Relaxed structures from a DFT study of these cases:
- tetrakis(dimethylamido)molybdenum adsorbed on hydroxylated monoclinic ZrO2(-111), with 4.5 bridging OH per nm²
- the reaction O-H* + Mo(NMe2)4 → O-Mo(NMe2)3* + HNMe2 (Mo(NMe2)4 = tetrakis(dimethylamido)molybdenum) on hydroxylated monoclinic ZrO2(-111), with 4.5 bridging OH per nm²
- the reaction Mo(NMe2)4 → Mo(NMe2)3* + NMe2* (with further changes of bonds; Mo(NMe2)4 = tetrakis(dimethylamido)molybdenum) on hydroxylated monoclinic ZrO2(-111), with 4.5 bridging OH per nm²

They can include metastable forms and reference structures, such as a clean host or a free molecule. Learned potentials proposed many of the starting structures, and made any amorphous part.

A slab (C8H36MoN4O78Zr36), relaxed in r2SCAN+rVV10 with the first 45 atoms held:
163
Lattice="11.9703 0 0 -4.9808 11.1149 0 0 0 32.5" pbc="T T F"
H 0.136 2.003 6.001
H 6.455 5.707 6.001
H 0.808 9.414 6
H 7.439 2.71 6.131
H 1.79 6.416 6.131
H -3.862 10.115 6.135
O -0.314 2.757 6.399
O 6.005 6.461 6.4
O 0.357 10.167 6.4
O 7.946 3.331 6.665
O 2.297 7.037 6.664
O -3.355 10.739 6.665
O 10.665 0.424 7.316
O 5.014 4.129 7.315
O -0.636 7.834 7.316
O 4.15 0.677 7.63
O 8.146 0.699 7.563
Zr 9.684 2.355 7.648
O -1.501 4.382 7.631
O 2.496 4.404 7.561
Zr 4.033 6.059 7.648
O -3.154 8.109 7.562
O 4.819 8.087 7.63
Zr -1.617 9.764 7.648
Zr 3.741 2.632 8.046
Zr -1.91 6.337 8.046
Zr 4.411 10.042 8.046
Zr 6.226 0.108 8.101
Zr 0.575 3.813 8.1
Zr 6.894 7.518 8.101
O 1.75 2.014 8.175
O 8.07 5.719 8.178
O 2.42 9.424 8.178
Zr 0.501 0.4 8.405
Zr 6.821 4.106 8.405
Zr 1.17 7.811 8.405
O 5.89 2.14 8.743
O 0.24 5.845 8.743
O 6.559 9.55 8.743
O -0.659 2.231 9.026
O 5.661 5.936 9.027
O 0.01 9.641 9.027
O 8.57 3.07 9.241
O 2.919 6.775 9.241
O -2.731 10.48 9.24
O 3.798 3.005 9.984
O -1.862 6.703 9.99
O 4.469 10.43 9.997
O 6.691 0.188 10.316
O 1.027 3.9 10.308
O 7.353 7.602 10.336
O 0.243 0.317 10.547
O 6.57 4.017 10.544
O 0.913 7.726 10.544
Zr 5.572 2.02 10.84
Zr -0.093 5.733 10.84
Zr 6.207 9.462 10.893
O 4.249 0.468 11.028
O 4.916 7.877 11.03
O -1.409 4.169 11.051
Zr -0.273 2.339 11.164
Zr 6.043 6.039 11.156
Zr 0.393 9.751 11.159
Zr -2.68 10.959 11.249
Zr 8.617 3.537 11.279
Zr 2.968 7.257 11.252
O 9.746 1.737 11.434
O 4.087 5.434 11.387
O -1.568 9.132 11.395
Zr 8.459 0.15 11.612
Zr 2.779 3.869 11.571
Zr -2.88 7.569 11.59
O 1.794 1.873 11.861
O 8.103 5.55 11.911
O 2.46 9.287 11.886
O 7.296 1.979 12.112
O 1.644 5.691 12.102
O -3.997 9.413 12.127
O 4.579 2.941 12.425
O -1.098 6.609 12.435
O 5.223 10.333 12.495
O -0.203 2.816 13.184
O 6.086 6.476 13.183
O 0.427 10.192 13.174
O 3.321 7.321 13.372
O -2.335 11.065 13.391
O 8.915 3.624 13.506
O 8.126 0.059 13.733
O 2.452 3.748 13.671
O -3.23 7.448 13.686
Zr 1.525 1.765 13.995
Zr 7.822 5.479 14.043
Zr 2.17 9.171 14
Zr 2.145 5.781 14.319
O 0.944 7.582 14.307
Zr -3.563 9.487 14.323
O 0.252 0.189 14.372
Zr 7.73 2.013 14.367
Zr 4.582 3.238 14.371
Zr -1.049 6.974 14.368
O 6.618 3.843 14.578
Zr 5.235 10.715 14.563
O 5.733 1.432 14.69
Zr 4.967 7.265 14.743
O 6.472 8.881 14.748
Zr -1.267 3.598 14.795
O 4.188 5.204 14.81
O -1.479 8.908 14.776
Zr -0.701 10.945 14.764
O 9.836 1.666 14.943
O 0.219 5.201 14.868
O 3.963 9.124 15.026
O 3.293 1.778 15.131
O -2.31 5.456 15.05
O 0.502 2.622 15.724
O 1.082 10.042 15.746
O 6.664 6.338 15.77
O 3.015 6.834 16.038
O -2.579 10.555 16.031
H 1.033 3.337 16.091
H 1.624 10.783 16.052
H 6.383 5.556 16.258
H 2.011 0.245 16.388
H 2.543 7.591 16.403
O 7.861 1.587 16.468
H 7.016 1.643 16.924
H 7.817 3.894 16.852
H 8.751 5.378 17.102
H 6.473 9.125 17.114
H -4.752 10.723 17.13
N 5.103 10.735 17.065
N 9.897 3.59 17.183
H 3.062 10.181 17.321
C 8.639 4.338 17.411
H -0.996 5.383 17.498
H 4.215 8.865 17.512
C 6.378 10.144 17.503
C 4.048 9.933 17.704
Mo 9.693 1.577 17.821
H 0.792 2.015 17.758
H -0.065 3.908 17.803
C -1.045 4.363 17.901
H 8.373 4.33 18.474
H 6.908 0.598 18.582
H 6.446 10.095 18.594
C 0.645 1.724 18.794
H 4.055 10.064 18.798
H 1.255 0.833 18.995
N 11.205 1.45 19.045
H -1.274 4.446 18.972
H 6.379 2.234 19.077
C 7.072 1.406 19.295
N 8.46 1.839 19.294
H 1.015 2.519 19.457
H 6.798 1.019 20.285
C 11.115 0.836 20.374
H 6.805 11.086 20.448
C 8.703 2.658 20.478
H 9.711 3.068 20.464
H 7.993 3.494 20.518
H 10.102 0.505 20.588
H -0.539 1.544 21.152
H 8.57 2.08 21.402

A slab (C8H36MoN4O78Zr36), relaxed in r2SCAN+rVV10 with the first 45 atoms held:
163
Lattice="11.9703 0 0 -4.9808 11.1149 0 0 0 32.5" pbc="T T F"
H 0.136 2.003 6.001
H 6.455 5.707 6.001
H 0.808 9.414 6
H 7.439 2.71 6.131
H 1.79 6.416 6.131
H -3.862 10.115 6.135
O -0.314 2.757 6.399
O 6.005 6.461 6.4
O 0.357 10.167 6.4
O 7.946 3.331 6.665
O 2.297 7.037 6.664
O -3.355 10.739 6.665
O 10.665 0.424 7.316
O 5.014 4.129 7.315
O -0.636 7.834 7.316
O 4.15 0.677 7.63
O 8.146 0.699 7.563
Zr 9.684 2.355 7.648
O -1.501 4.382 7.631
O 2.496 4.404 7.561
Zr 4.033 6.059 7.648
O -3.154 8.109 7.562
O 4.819 8.087 7.63
Zr -1.617 9.764 7.648
Zr 3.741 2.632 8.046
Zr -1.91 6.337 8.046
Zr 4.411 10.042 8.046
Zr 6.226 0.108 8.101
Zr 0.575 3.813 8.1
Zr 6.894 7.518 8.101
O 1.75 2.014 8.175
O 8.07 5.719 8.178
O 2.42 9.424 8.178
Zr 0.501 0.4 8.405
Zr 6.821 4.106 8.405
Zr 1.17 7.811 8.405
O 5.89 2.14 8.743
O 0.24 5.845 8.743
O 6.559 9.55 8.743
O -0.659 2.231 9.026
O 5.661 5.936 9.027
O 0.01 9.641 9.027
O 8.57 3.07 9.241
O 2.919 6.775 9.241
O -2.731 10.48 9.24
O 3.803 3.034 9.97
O -1.858 6.705 9.99
O 4.471 10.425 9.996
O 6.689 0.189 10.308
O 1.02 3.907 10.312
O 7.357 7.599 10.328
O 0.236 0.311 10.547
O 6.568 4.021 10.549
O 0.917 7.731 10.543
Zr 5.565 2.026 10.836
Zr -0.093 5.739 10.841
Zr 6.225 9.449 10.864
O 4.245 0.463 10.991
O 4.918 7.879 11.01
O -1.405 4.166 11.063
Zr -0.282 2.34 11.179
Zr 6.043 6.041 11.173
Zr 0.39 9.751 11.159
Zr -2.678 10.962 11.245
Zr 8.619 3.532 11.29
Zr 2.973 7.273 11.258
O 9.744 1.721 11.424
O 4.097 5.442 11.421
O -1.563 9.132 11.402
Zr 8.43 0.159 11.59
Zr 2.772 3.879 11.552
Zr -2.876 7.57 11.589
O 1.789 1.882 11.834
O 8.117 5.551 11.908
O 2.461 9.299 11.888
O 7.292 1.98 12.098
O 1.651 5.712 12.102
O -3.998 9.404 12.115
O 4.503 2.874 12.397
O -1.097 6.614 12.432
O 5.223 10.311 12.484
O -0.238 2.757 13.224
O 6.104 6.564 13.188
O 0.446 10.243 13.166
O 3.353 7.369 13.391
O -2.306 11.059 13.376
O 8.989 3.569 13.514
O 8.164 0.106 13.711
O 2.445 3.765 13.654
O -3.212 7.459 13.691
Zr 1.558 1.758 13.964
Zr 7.843 5.459 14.021
Zr 2.186 9.208 14.023
O 6.532 3.899 14.14
O 0.253 0.176 14.258
Zr 4.556 3.269 14.326
Zr 2.141 5.804 14.315
O 0.951 7.595 14.258
Zr -3.539 9.494 14.318
Zr 7.691 2.074 14.371
Zr -1.046 6.978 14.366
Zr 5.261 10.712 14.446
O 5.759 1.501 14.733
O 4.179 5.232 14.795
Zr 4.977 7.263 14.77
O -1.461 8.921 14.791
Zr -0.669 10.959 14.777
Zr -1.234 3.596 14.886
O 0.212 5.21 14.865
O 6.503 8.915 14.88
O -2.313 5.451 15.042
O 3.312 1.769 15.11
O 4.007 9.188 15.099
O 9.713 1.568 15.267
O 0.564 2.545 15.655
O 1.106 10.059 15.668
O 6.709 6.242 15.767
O 3.018 6.871 16.03
O -2.637 10.556 16.017
H 1.701 10.701 16.162
H 1.084 3.039 16.292
O 7.86 3.076 16.275
H 7.225 6.866 16.289
H 1.914 0.222 16.382
H 2.572 7.63 16.424
H 7.18 3.717 16.511
H 11.59 0.603 16.664
N -1.489 3.661 17.238
H 8.903 5.088 17.265
H 6.185 10.083 17.291
N 7.536 0.455 17.433
H 5.971 1.871 17.408
H -1.451 5.779 17.444
C 11.403 0.011 17.561
Mo 9.108 1.902 17.573
C -2.089 4.922 17.705
H 3.703 9.812 17.695
H 5.452 0.217 17.754
H 0.473 4.282 17.791
C 6.255 0.953 17.923
H 1.959 9.584 17.87
H 0.166 2.527 17.957
C -0.274 3.514 18.057
C 2.791 10.272 18.074
H -4.605 11.077 18.126
N 10.341 0.615 18.352
H 6.767 3.538 18.535
H -2.189 4.911 18.795
H 6.282 1.147 19.004
H -0.502 3.667 19.116
H 2.863 10.362 19.165
N 8.575 2.711 19.262
C 7.399 3.564 19.419
H 5.302 9.972 19.53
H 7.685 4.606 19.613
C 5.338 11.063 19.651
H 11.236 0.176 20.213
H 9.46 0.257 20.239
H 6.795 3.233 20.274
H 10.302 2.3 20.409
C 9.344 2.801 20.501
H 9.528 3.85 20.774
H 8.788 2.353 21.336

A slab (C8H36MoN4O78Zr36), relaxed in r2SCAN+rVV10 with the first 45 atoms held:
163
Lattice="11.9703 0 0 -4.9808 11.1149 0 0 0 32.5" pbc="T T F"
H 0.136 2.003 6.001
H 6.455 5.707 6.001
H 0.808 9.414 6
H 7.439 2.71 6.131
H 1.79 6.416 6.131
H -3.862 10.115 6.135
O -0.314 2.757 6.399
O 6.005 6.461 6.4
O 0.357 10.167 6.4
O 7.946 3.331 6.665
O 2.297 7.037 6.664
O -3.355 10.739 6.665
O 10.665 0.424 7.316
O 5.014 4.129 7.315
O -0.636 7.834 7.316
O 4.15 0.677 7.63
O 8.146 0.699 7.563
Zr 9.684 2.355 7.648
O -1.501 4.382 7.631
O 2.496 4.404 7.561
Zr 4.033 6.059 7.648
O -3.154 8.109 7.562
O 4.819 8.087 7.63
Zr -1.617 9.764 7.648
Zr 3.741 2.632 8.046
Zr -1.91 6.337 8.046
Zr 4.411 10.042 8.046
Zr 6.226 0.108 8.101
Zr 0.575 3.813 8.1
Zr 6.894 7.518 8.101
O 1.75 2.014 8.175
O 8.07 5.719 8.178
O 2.42 9.424 8.178
Zr 0.501 0.4 8.405
Zr 6.821 4.106 8.405
Zr 1.17 7.811 8.405
O 5.89 2.14 8.743
O 0.24 5.845 8.743
O 6.559 9.55 8.743
O -0.659 2.231 9.026
O 5.661 5.936 9.027
O 0.01 9.641 9.027
O 8.57 3.07 9.241
O 2.919 6.775 9.241
O -2.731 10.48 9.24
O 3.792 3.017 9.975
O -1.864 6.695 10.012
O 4.478 10.421 9.985
O 6.68 0.181 10.298
O 1.017 3.917 10.318
O 7.369 7.594 10.344
O 0.243 0.306 10.546
O 6.572 4.031 10.541
O 0.908 7.72 10.544
Zr 5.558 2.03 10.835
Zr -0.115 5.748 10.878
Zr 6.241 9.437 10.856
O 4.252 0.467 11.036
O 4.924 7.88 11.02
O -1.411 4.164 11.068
Zr -0.27 2.336 11.157
Zr 6.045 6.044 11.168
Zr 2.972 7.269 11.249
Zr 0.389 9.737 11.157
Zr -2.677 10.957 11.248
Zr 8.614 3.535 11.287
O 9.751 1.724 11.434
O 4.081 5.454 11.39
O -1.57 9.126 11.397
Zr 8.425 0.157 11.558
Zr 2.772 3.885 11.559
Zr -2.85 7.546 11.648
O 1.802 1.877 11.84
O 8.101 5.548 11.938
O 2.457 9.288 11.867
O 7.289 1.983 12.063
O 1.647 5.715 12.131
O -3.989 9.393 12.135
O 4.563 2.987 12.391
O 5.221 10.303 12.447
O -1.088 6.601 12.52
O -0.188 2.807 13.177
O 6.069 6.482 13.202
O 0.423 10.131 13.172
O 3.323 7.376 13.386
O -2.306 11.084 13.382
O 8.904 3.587 13.505
O 8.107 0.044 13.65
O 2.447 3.752 13.657
O -3.234 7.444 13.76
Zr 1.553 1.773 13.992
Zr 2.175 9.19 14.007
Zr 7.806 5.448 14.061
O 0.253 0.184 14.221
Zr 4.563 3.261 14.341
Zr 2.132 5.797 14.308
Zr -3.554 9.501 14.318
Zr 7.687 1.98 14.364
O 0.948 7.578 14.385
Zr 5.254 10.726 14.386
O 5.66 1.427 14.452
Zr -1.053 6.963 14.54
O 6.587 3.842 14.555
Zr -0.689 10.97 14.734
Zr -1.266 3.539 14.766
O 4.15 5.241 14.797
Zr 4.956 7.278 14.781
O -1.472 8.941 14.796
O 9.784 1.589 14.917
O 0.222 5.151 14.922
O 6.502 8.934 14.893
O -2.344 5.392 15.082
O 3.998 9.211 15.083
O 3.301 1.805 15.159
O 0.472 2.49 15.699
O 1.126 10.143 15.718
O 6.699 6.362 15.789
O 3.105 6.948 16.029
O -2.676 10.585 16.021
H 7.157 7.156 16.091
H 1.694 10.859 16.069
H 0.905 3.075 16.329
H 1.853 0.244 16.378
O 7.526 1.514 16.377
H 2.709 7.762 16.36
H 8.12 3.931 16.641
H 6.663 1.72 16.749
H 2.23 5.188 16.875
N 10.18 3.542 17.125
H -2.992 7.148 17.068
H 0.352 8.689 17.122
H 2.632 3.466 17.194
N -0.887 6.966 17.205
H -2.122 8.687 17.172
C 8.862 4.12 17.42
H 9.511 1.583 17.469
H 8.922 5.221 17.479
C -2.147 7.658 17.539
H -0.696 1.804 17.587
C 2.265 4.41 17.629
H 1.157 7.206 17.654
C 0.228 7.778 17.715
C 10.307 2.245 17.816
Mo -0.746 5.097 17.977
N 0.976 4.259 18.274
H 8.47 3.725 18.359
H 3.02 4.737 18.357
H -2.321 7.679 18.624
H 0.06 8.067 18.762
H 10.204 2.375 18.903
H 1.419 2.335 19.028
C 1.097 3.32 19.39
H 8.728 5.225 19.82
N -1.157 5.514 19.816
H 0.147 3.198 19.909
H 1.846 3.671 20.11
H 0.843 6.055 20.223
C -2.436 5.474 20.505
C -0.123 6.011 20.723
H -2.664 6.442 20.969
H -0.369 7.015 21.09
H 9.551 4.725 21.309
H -0.034 5.355 21.6

A slab (C8H36MoN4O78Zr36), relaxed in r2SCAN+rVV10 with the first 45 atoms held:
163
Lattice="11.9703 0 0 -4.9808 11.1149 0 0 0 32.5" pbc="T T F"
H 0.136 2.003 6.001
H 6.455 5.707 6.001
H 0.808 9.414 6
H 7.439 2.71 6.131
H 1.79 6.416 6.131
H -3.862 10.115 6.135
O -0.314 2.757 6.399
O 6.005 6.461 6.4
O 0.357 10.167 6.4
O 7.946 3.331 6.665
O 2.297 7.037 6.664
O -3.355 10.739 6.665
O 10.665 0.424 7.316
O 5.014 4.129 7.315
O -0.636 7.834 7.316
O 4.15 0.677 7.63
O 8.146 0.699 7.563
Zr 9.684 2.355 7.648
O -1.501 4.382 7.631
O 2.496 4.404 7.561
Zr 4.033 6.059 7.648
O -3.154 8.109 7.562
O 4.819 8.087 7.63
Zr -1.617 9.764 7.648
Zr 3.741 2.632 8.046
Zr -1.91 6.337 8.046
Zr 4.411 10.042 8.046
Zr 6.226 0.108 8.101
Zr 0.575 3.813 8.1
Zr 6.894 7.518 8.101
O 1.75 2.014 8.175
O 8.07 5.719 8.178
O 2.42 9.424 8.178
Zr 0.501 0.4 8.405
Zr 6.821 4.106 8.405
Zr 1.17 7.811 8.405
O 5.89 2.14 8.743
O 0.24 5.845 8.743
O 6.559 9.55 8.743
O -0.659 2.231 9.026
O 5.661 5.936 9.027
O 0.01 9.641 9.027
O 8.57 3.07 9.241
O 2.919 6.775 9.241
O -2.731 10.48 9.24
O 3.798 3.014 9.99
O -1.853 6.717 9.989
O 4.467 10.424 9.989
O 6.684 0.198 10.317
O 1.037 3.902 10.32
O 7.356 7.605 10.316
O 0.241 0.313 10.546
O 6.562 4.02 10.546
O 0.911 7.724 10.546
Zr 5.56 2.032 10.848
Zr -0.089 5.736 10.848
Zr 6.231 9.439 10.845
O 4.244 0.464 11.012
O -1.403 4.168 11.013
O 4.914 7.875 11.007
Zr -0.281 2.34 11.168
Zr 6.039 6.045 11.164
Zr 0.385 9.751 11.166
Zr 8.621 3.554 11.262
Zr 2.969 7.262 11.262
Zr -2.683 10.965 11.262
O 9.741 1.724 11.417
O 4.094 5.434 11.419
O -1.56 9.136 11.418
Zr 8.424 0.161 11.584
Zr 2.779 3.864 11.591
Zr -2.873 7.567 11.589
O 1.777 1.873 11.883
O 8.101 5.576 11.884
O 2.443 9.29 11.878
O 7.3 1.995 12.114
O 1.657 5.699 12.117
O -4 9.401 12.114
O -1.11 6.59 12.442
O 5.208 10.288 12.445
O 4.542 2.88 12.45
O -0.235 2.82 13.191
O 6.118 6.568 13.18
O 0.444 10.248 13.194
O 8.992 3.656 13.397
O 3.337 7.387 13.396
O -2.314 11.063 13.395
O 8.097 0.052 13.691
O 2.439 3.745 13.693
O -3.201 7.457 13.699
Zr 1.52 1.779 14.023
Zr 7.851 5.48 14.02
Zr 2.193 9.195 14.016
O 0.266 0.175 14.274
Zr 7.763 2.087 14.333
O 6.585 3.887 14.27
Zr 2.112 5.779 14.33
O 0.946 7.585 14.261
Zr -3.531 9.494 14.328
Zr 4.591 3.267 14.393
Zr -1.047 6.964 14.391
Zr 5.267 10.673 14.383
O 4.201 5.254 14.689
O 9.839 1.512 14.81
Zr -1.343 3.54 14.787
O 0.18 5.182 14.818
Zr 4.981 7.261 14.751
O -1.457 8.932 14.792
Zr -0.682 10.95 14.782
O 5.845 1.492 14.875
O 6.511 8.9 14.87
O 3.323 1.746 15.102
O -2.332 5.46 15.117
O 3.985 9.175 15.128
O 0.412 2.598 15.757
O 6.699 6.261 15.767
O 1.064 9.977 15.767
O 8.647 3.138 16.04
O -2.655 10.54 16.042
O 3.019 6.817 16.051
H 0.958 3.258 16.207
H 7.203 6.916 16.262
H 1.576 10.62 16.27
H 1.859 0.176 16.427
H 8.194 3.898 16.424
H 2.675 7.628 16.448
H 0.566 7.676 16.767
H 4.819 4.849 16.899
H -0.948 6.694 16.856
H 4.578 3.07 16.976
C -0.135 7.177 17.434
C 4.367 4.04 17.47
N 2.937 4.227 17.618
H 5.041 8.392 17.603
H 2.512 2.165 17.656
H -0.632 7.959 18.028
H -1.106 4.851 18.242
H 5.185 6.71 18.152
C 2.366 3.055 18.285
N 0.513 6.202 18.287
H 1.292 3.181 18.441
H 4.897 3.952 18.437
C 4.808 7.699 18.432
H 3.004 9.71 18.508
Mo 2.426 5.954 18.555
N 3.391 7.647 18.687
C -0.503 5.412 18.973
C 2.849 8.88 19.215
H 2.828 2.857 19.264
H 5.376 8.044 19.308
H 1.776 8.778 19.383
H -1.203 6.044 19.541
H -0.045 4.701 19.658
H 3.324 9.164 20.165
H 4.283 4.711 20.386
N 2.346 5.527 20.449
H 0.571 6.543 20.943
C 3.55 5.063 21.116
C 1.415 6.061 21.43
H 4.018 5.86 21.715
H 3.337 4.226 21.796
H 1.032 5.273 22.094
H 1.908 6.808 22.07

A slab (C8H36MoN4O78Zr36), relaxed in r2SCAN+rVV10 with the first 45 atoms held:
163
Lattice="11.9703 0 0 -4.9808 11.1149 0 0 0 32.5" pbc="T T F"
H 0.136 2.003 6.001
H 6.455 5.707 6.001
H 0.808 9.414 6
H 7.439 2.71 6.131
H 1.79 6.416 6.131
H -3.862 10.115 6.135
O -0.314 2.757 6.399
O 6.005 6.461 6.4
O 0.357 10.167 6.4
O 7.946 3.331 6.665
O 2.297 7.037 6.664
O -3.355 10.739 6.665
O 10.665 0.424 7.316
O 5.014 4.129 7.315
O -0.636 7.834 7.316
O 4.15 0.677 7.63
O 8.146 0.699 7.563
Zr 9.684 2.355 7.648
O -1.501 4.382 7.631
O 2.496 4.404 7.561
Zr 4.033 6.059 7.648
O -3.154 8.109 7.562
O 4.819 8.087 7.63
Zr -1.617 9.764 7.648
Zr 3.741 2.632 8.046
Zr -1.91 6.337 8.046
Zr 4.411 10.042 8.046
Zr 6.226 0.108 8.101
Zr 0.575 3.813 8.1
Zr 6.894 7.518 8.101
O 1.75 2.014 8.175
O 8.07 5.719 8.178
O 2.42 9.424 8.178
Zr 0.501 0.4 8.405
Zr 6.821 4.106 8.405
Zr 1.17 7.811 8.405
O 5.89 2.14 8.743
O 0.24 5.845 8.743
O 6.559 9.55 8.743
O -0.659 2.231 9.026
O 5.661 5.936 9.027
O 0.01 9.641 9.027
O 8.57 3.07 9.241
O 2.919 6.775 9.241
O -2.731 10.48 9.24
O 3.789 2.998 9.99
O -1.853 6.724 9.998
O 4.467 10.415 9.984
O 6.679 0.196 10.309
O 1.032 3.897 10.336
O 7.36 7.595 10.314
O 0.249 0.311 10.544
O 6.565 4.022 10.543
O 0.911 7.726 10.547
Zr 5.558 2.028 10.839
Zr 6.243 9.429 10.839
Zr -0.114 5.758 10.895
O -1.406 4.172 11.033
O 4.919 7.877 11.031
O 4.242 0.465 11.055
Zr -0.276 2.334 11.154
Zr 6.043 6.047 11.16
Zr 2.969 7.253 11.249
Zr 0.398 9.749 11.164
Zr 8.618 3.553 11.252
Zr -2.684 10.945 11.281
O 9.736 1.732 11.39
O 4.084 5.429 11.398
O -1.552 9.146 11.433
Zr 8.43 0.164 11.571
Zr 2.769 3.866 11.589
Zr -2.839 7.561 11.614
O 1.785 1.845 11.908
O 8.106 5.583 11.892
O 2.466 9.28 11.86
O 7.292 1.99 12.107
O 1.653 5.708 12.126
O -4.003 9.385 12.106
O 4.564 2.917 12.431
O 5.246 10.349 12.422
O -1.098 6.627 12.496
O -0.231 2.773 13.178
O 6.082 6.489 13.179
O 0.471 10.225 13.18
O 8.953 3.623 13.377
O 3.314 7.354 13.394
O -2.389 11.031 13.506
O 8.1 0.042 13.668
O 2.423 3.741 13.681
O -3.174 7.465 13.738
Zr 1.501 1.769 14.039
Zr 7.824 5.48 14.004
Zr 2.192 9.175 13.995
Zr 7.801 2.075 14.32
Zr 2.086 5.778 14.332
Zr 4.6 3.262 14.364
O 6.603 3.882 14.388
O 0.921 7.597 14.373
Zr -3.573 9.416 14.382
Zr 5.255 10.644 14.367
O 0.294 0.134 14.568
Zr -1.085 7.013 14.572
Zr -1.347 3.558 14.74
O 6.403 8.824 14.671
O 9.843 1.497 14.783
O 0.156 5.175 14.757
O 4.167 5.191 14.806
Zr 4.944 7.26 14.759
Zr -0.597 11.006 14.793
O 5.87 1.494 14.857
O -1.451 9.079 14.933
O 3.34 1.751 15.044
O -2.356 5.408 15.02
O 3.961 9.195 15.132
O 1.176 10.036 15.718
O 0.347 2.628 15.765
O 6.638 6.293 15.785
O 3.055 6.852 16.037
O 8.719 3.107 16.052
H 1.708 10.746 16.092
H 6.29 5.5 16.21
H 0.074 1.851 16.266
H 8.284 3.879 16.428
H 2.647 7.648 16.397
O -3.424 9.033 16.46
H 7.695 8.771 16.823
H 1.507 0.204 16.877
N -1.283 7.027 17.046
H 2.454 1.691 17.097
H -0.025 5.331 17.156
H 8.608 6.588 17.18
H 0.827 6.873 17.192
N -1.392 11.009 17.179
C 2.34 0.654 17.416
H 4.701 1.666 17.494
H -2.286 5.221 17.494
C -0.067 6.358 17.536
C -2.419 6.3 17.64
H 1.446 9.365 17.719
H 5.599 0.172 17.809
Mo -1.634 8.996 17.807
C 4.629 0.648 17.9
H 2.09 0.656 18.483
H -0.044 6.31 18.629
H 7.524 8.092 18.607
H -2.468 6.464 18.729
C 1.303 9.065 18.753
H 1.893 8.156 18.937
H 4.394 0.738 18.968
N -0.11 8.827 19.018
H 7.08 9.783 18.97
C 7.714 8.934 19.272
N -2.845 9.287 19.293
H 1.705 9.842 19.421
C -0.2 8.213 20.347
H 7.387 8.63 20.274
H 0.455 7.336 20.417
C -2.57 10.087 20.482
H -1.545 10.453 20.473
H -3.243 10.954 20.527
H -1.218 7.901 20.568
H 0.135 8.914 21.123
H -2.73 9.51 21.403
